Relaxed structures: Mg4IrCu

Hydrostatic pressure was applied to Mg4IrCu. The atoms and the lattice relaxed at each pressure.

Mg4IrCu (I422), relaxed in vdW-DF3-opt2 (Quantum ESPRESSO):
{"group": "I422", "cell": {"a": 6.336, "c": 5.375}, "sites": [["Cu", "2b", 0, 0, 0.5], ["Ir", "2a", 0, 0, 0], ["Mg", "8j", 0.177, 0.323, 0.75]]}

Mg4IrCu (I422), relaxed in AM05 (VASP):
{"group": "I422", "cell": {"a": 6.344, "c": 5.327}, "sites": [["Cu", "2b", 0, 0, 0.5], ["Ir", "2a", 0, 0, 0], ["Mg", "8j", 0.1754, 0.3246, 0.75]]}

Mg4IrCu (I422), relaxed in r2SCAN+SOC (our DFT code):
{"group": "I422", "cell": {"a": 6.339, "c": 5.364}, "sites": [["Cu", "2b", 0, 0, 0.5], ["Ir", "2a", 0, 0, 0], ["Mg", "8j", 0.1774, 0.3226, 0.75]]}

Mg4IrCu (I422), relaxed in HISS (our DFT code):
{"group": "I422", "cell": {"a": 6.327, "c": 5.436}, "sites": [["Cu", "2b", 0, 0, 0.5], ["Ir", "2a", 0, 0, 0], ["Mg", "8j", 0.1806, 0.3194, 0.75]]}

Mg4IrCu (I422), relaxed in vdW-DF-cx (SIESTA):
{"group": "I422", "cell": {"a": 6.366, "c": 5.35}, "sites": [["Cu", "2b", 0, 0, 0.5], ["Ir", "2a", 0, 0, 0], ["Mg", "8j", 0.174, 0.326, 0.75]]}

Mg4IrCu (I422), at 2.5 GPa, relaxed in r2SCAN (our DFT code):
{"group": "I422", "cell": {"a": 6.265, "c": 5.32}, "sites": [["Cu", "2b", 0, 0, 0.5], ["Ir", "2a", 0, 0, 0], ["Mg", "8j", 0.1751, 0.3249, 0.75]]}

Mg4IrCu (I422), at 2.5 GPa, relaxed in PBEsol (our DFT code):
{"group": "I422", "cell": {"a": 6.271, "c": 5.28}, "sites": [["Cu", "2b", 0, 0, 0.5], ["Ir", "2a", 0, 0, 0], ["Mg", "8j", 0.1746, 0.3254, 0.75]]}

Mg4IrCu (I422), at 2.5 GPa, relaxed in vdW-DF3-opt2 (Quantum ESPRESSO):
{"group": "I422", "cell": {"a": 6.265, "c": 5.317}, "sites": [["Cu", "2b", 0, 0, 0.5], ["Ir", "2a", 0, 0, 0], ["Mg", "8j", 0.1744, 0.3256, 0.75]]}

Mg4IrCu (I422), at 2.5 GPa, relaxed in AM05 (VASP):
{"group": "I422", "cell": {"a": 6.275, "c": 5.274}, "sites": [["Cu", "2b", 0, 0, 0.5], ["Ir", "2a", 0, 0, 0], ["Mg", "8j", 0.1733, 0.3267, 0.75]]}

Mg4IrCu (I422), at 2.5 GPa, relaxed in r2SCAN+SOC (our DFT code):
{"group": "I422", "cell": {"a": 6.271, "c": 5.31}, "sites": [["Cu", "2b", 0, 0, 0.5], ["Ir", "2a", 0, 0, 0], ["Mg", "8j", 0.1751, 0.3249, 0.75]]}

Mg4IrCu (I422), at 2.5 GPa, relaxed in HSE06 (our DFT code):
{"group": "I422", "cell": {"a": 6.271, "c": 5.368}, "sites": [["Cu", "2b", 0, 0, 0.5], ["Ir", "2a", 0, 0, 0], ["Mg", "8j", 0.1773, 0.3227, 0.75]]}

Mg4IrCu (I422), at 2.5 GPa, relaxed in HISS (our DFT code):
{"group": "I422", "cell": {"a": 6.255, "c": 5.38}, "sites": [["Cu", "2b", 0, 0, 0.5], ["Ir", "2a", 0, 0, 0], ["Mg", "8j", 0.178, 0.322, 0.75]]}

Mg4IrCu (I422), at 2.5 GPa, relaxed in vdW-DF-cx (SIESTA):
{"group": "I422", "cell": {"a": 6.304, "c": 5.298}, "sites": [["Cu", "2b", 0, 0, 0.5], ["Ir", "2a", 0, 0, 0], ["Mg", "8j", 0.1723, 0.3277, 0.75]]}

Mg4IrCu (I422), at 5 GPa, relaxed in r2SCAN (our DFT code):
{"group": "I422", "cell": {"a": 6.205, "c": 5.274}, "sites": [["Cu", "2b", 0, 0, 0.5], ["Ir", "2a", 0, 0, 0], ["Mg", "8j", 0.1733, 0.3267, 0.75]]}

Mg4IrCu (I422), at 5 GPa, relaxed in PBEsol (our DFT code):
{"group": "I422", "cell": {"a": 6.209, "c": 5.235}, "sites": [["Cu", "2b", 0, 0, 0.5], ["Ir", "2a", 0, 0, 0], ["Mg", "8j", 0.1728, 0.3272, 0.75]]}

Mg4IrCu (I422), at 5 GPa, relaxed in vdW-DF3-opt2 (Quantum ESPRESSO):
{"group": "I422", "cell": {"a": 6.202, "c": 5.27}, "sites": [["Cu", "2b", 0, 0, 0.5], ["Ir", "2a", 0, 0, 0], ["Mg", "8j", 0.1725, 0.3275, 0.75]]}

Mg4IrCu (I422), at 5 GPa, relaxed in AM05 (VASP):
{"group": "I422", "cell": {"a": 6.213, "c": 5.23}, "sites": [["Cu", "2b", 0, 0, 0.5], ["Ir", "2a", 0, 0, 0], ["Mg", "8j", 0.1717, 0.3283, 0.75]]}

Mg4IrCu (I422), at 5 GPa, relaxed in r2SCAN+SOC (our DFT code):
{"group": "I422", "cell": {"a": 6.21, "c": 5.265}, "sites": [["Cu", "2b", 0, 0, 0.5], ["Ir", "2a", 0, 0, 0], ["Mg", "8j", 0.1732, 0.3268, 0.75]]}

Mg4IrCu (I422), at 5 GPa, relaxed in HSE06 (our DFT code):
{"group": "I422", "cell": {"a": 6.207, "c": 5.32}, "sites": [["Cu", "2b", 0, 0, 0.5], ["Ir", "2a", 0, 0, 0], ["Mg", "8j", 0.1752, 0.3248, 0.75]]}

Mg4IrCu (I422), at 5 GPa, relaxed in HISS (our DFT code):
{"group": "I422", "cell": {"a": 6.191, "c": 5.334}, "sites": [["Cu", "2b", 0, 0, 0.5], ["Ir", "2a", 0, 0, 0], ["Mg", "8j", 0.1759, 0.3241, 0.75]]}

Mg4IrCu (I422), at 5 GPa, relaxed in vdW-DF-cx (SIESTA):
{"group": "I422", "cell": {"a": 6.242, "c": 5.253}, "sites": [["Cu", "2b", 0, 0, 0.5], ["Ir", "2a", 0, 0, 0], ["Mg", "8j", 0.1708, 0.3292, 0.75]]}

Mg4IrCu (I422), at 7.5 GPa, relaxed in r2SCAN (our DFT code):
{"group": "I422", "cell": {"a": 6.15, "c": 5.235}, "sites": [["Cu", "2b", 0, 0, 0.5], ["Ir", "2a", 0, 0, 0], ["Mg", "8j", 0.1718, 0.3282, 0.75]]}

Mg4IrCu (I422), at 7.5 GPa, relaxed in PBEsol (our DFT code):
{"group": "I422", "cell": {"a": 6.153, "c": 5.196}, "sites": [["Cu", "2b", 0, 0, 0.5], ["Ir", "2a", 0, 0, 0], ["Mg", "8j", 0.1712, 0.3288, 0.75]]}

Mg4IrCu (I422), at 7.5 GPa, relaxed in vdW-DF3-opt2 (Quantum ESPRESSO):
{"group": "I422", "cell": {"a": 6.147, "c": 5.229}, "sites": [["Cu", "2b", 0, 0, 0.5], ["Ir", "2a", 0, 0, 0], ["Mg", "8j", 0.1709, 0.3291, 0.75]]}

Mg4IrCu (I422), at 7.5 GPa, relaxed in AM05 (VASP):
{"group": "I422", "cell": {"a": 6.158, "c": 5.193}, "sites": [["Cu", "2b", 0, 0, 0.5], ["Ir", "2a", 0, 0, 0], ["Mg", "8j", 0.1703, 0.3297, 0.75]]}

Mg4IrCu (I422), at 7.5 GPa, relaxed in r2SCAN+SOC (our DFT code):
{"group": "I422", "cell": {"a": 6.155, "c": 5.226}, "sites": [["Cu", "2b", 0, 0, 0.5], ["Ir", "2a", 0, 0, 0], ["Mg", "8j", 0.1717, 0.3283, 0.75]]}

Mg4IrCu (I422), at 7.5 GPa, relaxed in HSE06 (our DFT code):
{"group": "I422", "cell": {"a": 6.15, "c": 5.279}, "sites": [["Cu", "2b", 0, 0, 0.5], ["Ir", "2a", 0, 0, 0], ["Mg", "8j", 0.1734, 0.3266, 0.75]]}

Mg4IrCu (I422), at 7.5 GPa, relaxed in HISS (our DFT code):
{"group": "I422", "cell": {"a": 6.135, "c": 5.293}, "sites": [["Cu", "2b", 0, 0, 0.5], ["Ir", "2a", 0, 0, 0], ["Mg", "8j", 0.1742, 0.3258, 0.75]]}

Mg4IrCu (I422), at 7.5 GPa, relaxed in vdW-DF-cx (SIESTA):
{"group": "I422", "cell": {"a": 6.19, "c": 5.217}, "sites": [["Cu", "2b", 0, 0, 0.5], ["Ir", "2a", 0, 0, 0], ["Mg", "8j", 0.1698, 0.3302, 0.75]]}

Mg4IrCu (I422), at 10 GPa, relaxed in r2SCAN (our DFT code):
{"group": "I422", "cell": {"a": 6.101, "c": 5.2}, "sites": [["Cu", "2b", 0, 0, 0.5], ["Ir", "2a", 0, 0, 0], ["Mg", "8j", 0.1705, 0.3295, 0.75]]}

Mg4IrCu (I422), at 10 GPa, relaxed in PBEsol (our DFT code):
{"group": "I422", "cell": {"a": 6.103, "c": 5.162}, "sites": [["Cu", "2b", 0, 0, 0.5], ["Ir", "2a", 0, 0, 0], ["Mg", "8j", 0.1699, 0.3301, 0.75]]}

Mg4IrCu (I422), at 10 GPa, relaxed in vdW-DF3-opt2 (Quantum ESPRESSO):
{"group": "I422", "cell": {"a": 6.096, "c": 5.194}, "sites": [["Cu", "2b", 0, 0, 0.5], ["Ir", "2a", 0, 0, 0], ["Mg", "8j", 0.1696, 0.3304, 0.75]]}

Mg4IrCu (I422), at 10 GPa, relaxed in AM05 (VASP):
{"group": "I422", "cell": {"a": 6.108, "c": 5.16}, "sites": [["Cu", "2b", 0, 0, 0.5], ["Ir", "2a", 0, 0, 0], ["Mg", "8j", 0.1692, 0.3308, 0.75]]}

Mg4IrCu (I422), at 10 GPa, relaxed in r2SCAN+SOC (our DFT code):
{"group": "I422", "cell": {"a": 6.105, "c": 5.191}, "sites": [["Cu", "2b", 0, 0, 0.5], ["Ir", "2a", 0, 0, 0], ["Mg", "8j", 0.1705, 0.3295, 0.75]]}

Mg4IrCu (I422), at 10 GPa, relaxed in HSE06 (our DFT code):
{"group": "I422", "cell": {"a": 6.099, "c": 5.242}, "sites": [["Cu", "2b", 0, 0, 0.5], ["Ir", "2a", 0, 0, 0], ["Mg", "8j", 0.172, 0.328, 0.75]]}

Mg4IrCu (I422), at 10 GPa, relaxed in HISS (our DFT code):
{"group": "I422", "cell": {"a": 6.084, "c": 5.258}, "sites": [["Cu", "2b", 0, 0, 0.5], ["Ir", "2a", 0, 0, 0], ["Mg", "8j", 0.1727, 0.3273, 0.75]]}

Mg4IrCu (I422), at 10 GPa, relaxed in vdW-DF-cx (SIESTA):
{"group": "I422", "cell": {"a": 6.143, "c": 5.181}, "sites": [["Cu", "2b", 0, 0, 0.5], ["Ir", "2a", 0, 0, 0], ["Mg", "8j", 0.1686, 0.3314, 0.75]]}
